Relaxed surfaces of Ba3Ti3B2O12 (P31m)

Miller indices refer to the conventional cell with roughly a = 8.7 Å, c = 3.9 Å. A slab's termination, or an adsorbate's site, needn't be the most stable one. Unless it was free, the lattice is the bulk crystal's, which may come from another functional.

A (0001) slab (6 B, 9 Ba, 36 O and 9 Ti atoms), relaxed in r2SCAN with the first 20 atoms held:
60
Lattice="8.7612 0 0 -4.3806 7.5874 0 0 0 25.5592" pbc="T T F"
O 7.121 0 11.814
O 0.82 1.421 11.814
O 3.62 1.394 11.782
O 5.744 2.438 11.782
B 4.381 2.529 11.789
O -0.603 3.832 11.782
O 3.778 3.756 11.782
B 0 5.058 11.789
O 1.364 5.15 11.782
O -3.56 6.167 11.814
O -0.761 6.194 11.782
Ti 2.061 0 11.927
Ti -1.031 1.785 11.927
Ti 3.35 5.802 11.927
O 2.299 0 13.712
O -1.149 1.991 13.712
O 3.231 5.597 13.712
Ba 5.241 0 13.778
Ba 1.76 3.048 13.778
Ba -2.621 4.539 13.778
O 7.227 0 7.869
O 0.767 1.329 7.869
B 4.381 2.529 7.934
B 0 5.058 7.934
O -3.613 6.259 7.869
O 3.522 1.445 8.028
O 5.749 2.327 8.028
O -0.509 3.773 8.028
O 3.872 3.815 8.028
O 1.368 5.26 8.028
O -0.859 6.142 8.028
Ti 2.062 0 8.167
Ti -1.031 1.786 8.167
Ti 3.349 5.801 8.167
Ba 5.217 0 9.639
Ba 1.772 3.07 9.639
Ba -2.608 4.518 9.639
O 2.194 0 9.927
O -1.097 1.9 9.927
O 3.283 5.687 9.927
O 7.138 0 15.636
O 0.812 1.406 15.636
O -3.569 6.182 15.636
Ti 2.107 0 15.697
Ti -1.054 1.825 15.697
Ti 3.327 5.763 15.697
O 3.592 1.415 15.764
O 5.739 2.403 15.764
B 4.381 2.529 15.758
O -0.57 3.819 15.764
O 3.81 3.769 15.764
B 0 5.058 15.758
O 1.359 5.184 15.764
O -0.788 6.172 15.764
O 2.191 0 17.571
Ba 5.788 0 17.626
O -1.096 1.897 17.571
Ba 1.487 2.575 17.626
Ba -2.894 5.013 17.626
O 3.285 5.69 17.571

A (10-10) slab (4 B, 6 Ba, 24 O and 6 Ti atoms), relaxed in r2SCAN:
40
Lattice="3.8815 0 0 0 8.7612 0 0 0 30.8989" pbc="T T F"
O 3.838 0.712 8.005
Ba 1.91 2.39 8.727
B 3.841 8.734 9.12
O 3.788 7.356 9.28
O 1.833 5.321 9.417
Ti 0.107 5.537 9.875
O 3.831 3.54 10.144
O 0 0.687 10.351
O 1.902 2.119 11.617
Ti 0.062 2.373 11.588
O 0.061 6.026 11.626
Ba 1.991 8.004 11.677
O 0.014 3.601 13.032
O 3.845 0.833 13.115
Ti 0.157 5.429 13.456
O 1.932 5.55 13.631
O 3.879 7.42 14.075
B 3.877 0.019 14.208
Ba 1.985 2.627 14.643
O 0.001 4.957 15.439
O 0.001 0.577 15.46
Ba 1.985 7.008 16.256
B 3.877 4.399 16.691
O 3.879 3.039 16.824
O 1.932 1.169 17.268
Ti 0.157 1.049 17.443
O 3.845 5.214 17.784
O 0.014 7.982 17.867
Ba 1.991 3.623 19.222
O 0.061 1.646 19.273
O 1.902 6.499 19.281
Ti 0.062 6.754 19.311
O 0 5.067 20.548
O 3.831 7.921 20.755
Ti 0.107 1.156 21.024
O 1.833 0.94 21.482
O 3.788 2.976 21.618
B 3.841 4.353 21.779
Ba 1.91 6.771 22.172
O 3.838 5.093 22.894

A (10-11) slab (6 B, 9 Ba, 36 O and 9 Ti atoms), relaxed in r2SCAN with the first 20 atoms held:
60
Lattice="8.7612 0 0 4.3806 8.5226 0 0 0 25.6332" pbc="T T F"
B 4.381 7.544 11.356
O 5.744 7.459 11.39
O 7.612 2.628 11.67
Ti 7.731 6.944 11.817
O 3.62 6.53 11.866
O 9.581 6.568 11.882
Ba 1.76 1.716 12.21
O 7.121 5.303 12.529
Ti 10.822 5.355 12.63
Ba 6.141 0.389 12.889
O 3.62 4.048 13.135
O 9.581 4.039 13.176
O 7.612 7.94 13.312
Ti 7.731 3.766 13.443
O 5.744 3.118 13.611
B 4.381 3.041 13.659
O 3.778 1.945 14.211
O 8.158 1.878 14.246
O 11.06 6.168 14.219
Ba 5.241 6.198 14.278
O 6.59 5.486 6.993
B 5.467 5.522 7.597
O 9.825 4.702 8.096
O 4.436 5.726 8.274
Ti 7.994 4.922 8.371
O 7.712 0.637 8.562
Ba 5.829 8.422 8.842
O 7.133 3.54 9.002
O 3.558 2.277 9.13
Ti 2.06 3.487 9.201
O 7.775 6.21 9.518
Ba 10.65 7.13 9.478
O 9.586 2.293 9.632
B 4.272 1.326 9.906
Ti 7.583 1.854 9.933
O 5.6 1.505 10.171
O 3.608 0.258 10.432
O 2.395 4.435 10.604
O 8.179 0.172 10.94
Ba 5.306 4.279 10.985
O 1.377 0.63 14.557
B 8.791 0.754 14.697
O 7.457 4.525 15.053
O 12.43 8.238 15.172
Ti 3.321 0.197 15.374
O 9.621 8.441 15.439
Ba 2.032 3.571 16.049
O 7.114 7.1 15.958
Ti 10.892 7.246 16.243
Ba 6.27 2.119 16.622
O 3.885 5.985 16.676
O 2.826 1.119 16.783
Ti 7.857 5.259 16.756
O 9.587 5.984 16.77
O 4.386 3.703 17.068
B 4.744 4.992 17.155
O 8.334 3.679 17.347
O 6.027 5.385 17.595
O 11.332 8.245 17.596
Ba 5.293 7.992 17.666
